Relaxed point defects in TiGe (Pnma)

Each is one defect in a periodic cell, named by the atoms that it adds and removes. Nearby atoms may have rearranged, and its site needn't be the most stable one. Unless it was free, the lattice is the bulk crystal's, which may come from another functional.

Pb in place of one Ti atom (Ge32PbTi31), relaxed in r2SCAN:
64
Lattice="0 0 10.2163 6.6886 -7.4644 -5.1082 6.6886 7.4644 5.1082" pbc="T T T"
Ti 8.821 -4.639 -1.877
Ge 6.948 -6.529 -1.669
Ge 7.029 -2.769 -1.709
Ge 3.689 -2.796 -0.792
Ge 10.365 -2.818 -0.801
Ti 5.477 -4.657 -0.696
Ti 7.896 -2.808 0.697
Ti 7.883 0.935 0.701
Ge 3.134 -0.985 0.827
Ge 9.701 -0.948 0.824
Ge 6.354 -4.647 1.682
Ge 6.396 -0.961 1.762
Ti 4.574 -2.845 1.903
Ti 4.641 0.936 1.857
Ti 11.179 0.934 1.884
Ge 6.944 -6.529 3.164
Ti 8.881 -4.68 3.222
Ti 2.131 -0.954 3.231
Ti 8.85 -0.95 3.252
Ti 8.85 2.82 3.252
Ge 7.044 -2.822 3.406
Ge 7.046 0.935 3.373
Ge 7.044 4.693 3.406
Ge 3.682 0.935 4.223
Ge 3.676 -2.776 4.306
Ge 10.378 -2.797 4.316
Ge 10.354 0.935 4.295
Ti 5.468 -4.648 4.414
Ti 5.512 -0.925 4.425
Ti 12.165 -0.936 4.412
Ti 5.512 2.796 4.426
Ti 7.9 -2.799 5.828
Ti 1.165 0.935 5.761
Ti 7.888 0.935 5.798
Ti 7.9 4.67 5.828
Ge 2.993 -0.885 5.892
Ge 9.703 -0.927 5.931
Ge 2.992 2.755 5.894
Ge 9.703 2.798 5.931
Ge 6.231 -4.538 6.907
Ge 6.37 -0.926 6.852
Ti 4.564 0.935 6.932
Ge 6.369 2.796 6.852
Ge 6.23 6.409 6.907
Ti 4.463 -2.699 7.006
Ti 11.209 0.935 6.96
Ti 4.464 4.569 7.006
Ti 2.193 -0.915 8.328
Ti 8.866 -0.937 8.353
Ti 8.866 2.808 8.353
Ge 7.059 0.935 8.478
Ge 7.028 4.639 8.509
Ge 3.777 0.934 9.344
Ge 10.368 0.936 9.41
Ti 12.156 -0.944 9.521
Ti 5.543 -0.922 9.551
Ti 5.542 2.791 9.551
Pb 1.093 0.935 10.833
Ti 7.897 4.678 10.914
Ge 9.701 2.818 11.041
Ge 3.134 2.857 11.044
Ge 6.355 6.517 11.898
Ge 6.397 2.832 11.978
Ti 4.575 4.717 12.121

Pb in place of one Ge atom (Ge31PbTi32), relaxed in r2SCAN:
64
Lattice="0 0 10.2163 6.6886 -7.4644 -5.1082 6.6886 7.4644 5.1082" pbc="T T T"
Ti 8.951 -4.55 -1.884
Ge 7.029 -2.788 -1.741
Pb 7.07 -6.529 -1.629
Ge 3.635 -2.761 -0.818
Ge 10.409 -2.763 -0.799
Ti 5.427 -4.55 -0.655
Ti 1.183 0.935 0.648
Ti 7.883 -2.791 0.682
Ti 7.874 0.935 0.681
Ge 3.008 -0.92 0.804
Ge 9.691 -0.929 0.822
Ge 6.355 -4.657 1.732
Ge 6.356 -0.93 1.735
Ti 11.2 0.935 1.844
Ti 4.524 -2.796 1.864
Ti 4.533 0.935 1.868
Ti 8.837 -4.681 3.227
Ti 2.262 -1.043 3.224
Ti 8.848 -0.926 3.246
Ti 8.848 2.796 3.246
Ge 7.009 -6.529 3.383
Ge 7.025 -2.797 3.365
Ge 7.025 0.935 3.368
Ge 7.025 4.668 3.364
Ge 3.72 -2.83 4.309
Ge 10.323 -2.832 4.29
Ge 3.689 0.935 4.294
Ge 10.394 0.935 4.287
Ti 5.501 -4.672 4.4
Ti 5.512 -0.929 4.423
Ti 5.513 2.8 4.424
Ti 12.115 -1.044 4.453
Ti 7.879 -2.788 5.792
Ti 7.877 0.935 5.791
Ti 7.879 4.658 5.791
Ge 3.038 -0.952 5.916
Ge 9.695 -0.927 5.923
Ge 3.039 2.822 5.916
Ge 9.695 2.797 5.923
Ti 1.289 0.935 5.982
Ge 6.332 -4.623 6.797
Ge 6.357 -0.928 6.848
Ge 6.357 2.799 6.848
Ge 6.332 6.493 6.798
Ti 4.529 -2.791 6.995
Ti 4.538 0.935 6.979
Ti 11.221 0.935 6.984
Ti 4.529 4.661 6.995
Ti 2.148 -0.913 8.335
Ti 8.851 -0.926 8.348
Ti 8.852 2.797 8.348
Ge 7.027 0.935 8.475
Ge 7.03 4.659 8.475
Ge 3.682 0.935 9.396
Ge 10.364 0.935 9.404
Ti 5.5 -0.925 9.527
Ti 12.19 -0.922 9.508
Ti 5.5 2.796 9.527
Ti 7.882 4.662 10.898
Ge 3.008 2.791 11.02
Ge 9.691 2.8 11.038
Ge 6.355 6.528 11.948
Ge 6.356 2.801 11.951
Ti 4.524 4.666 12.08
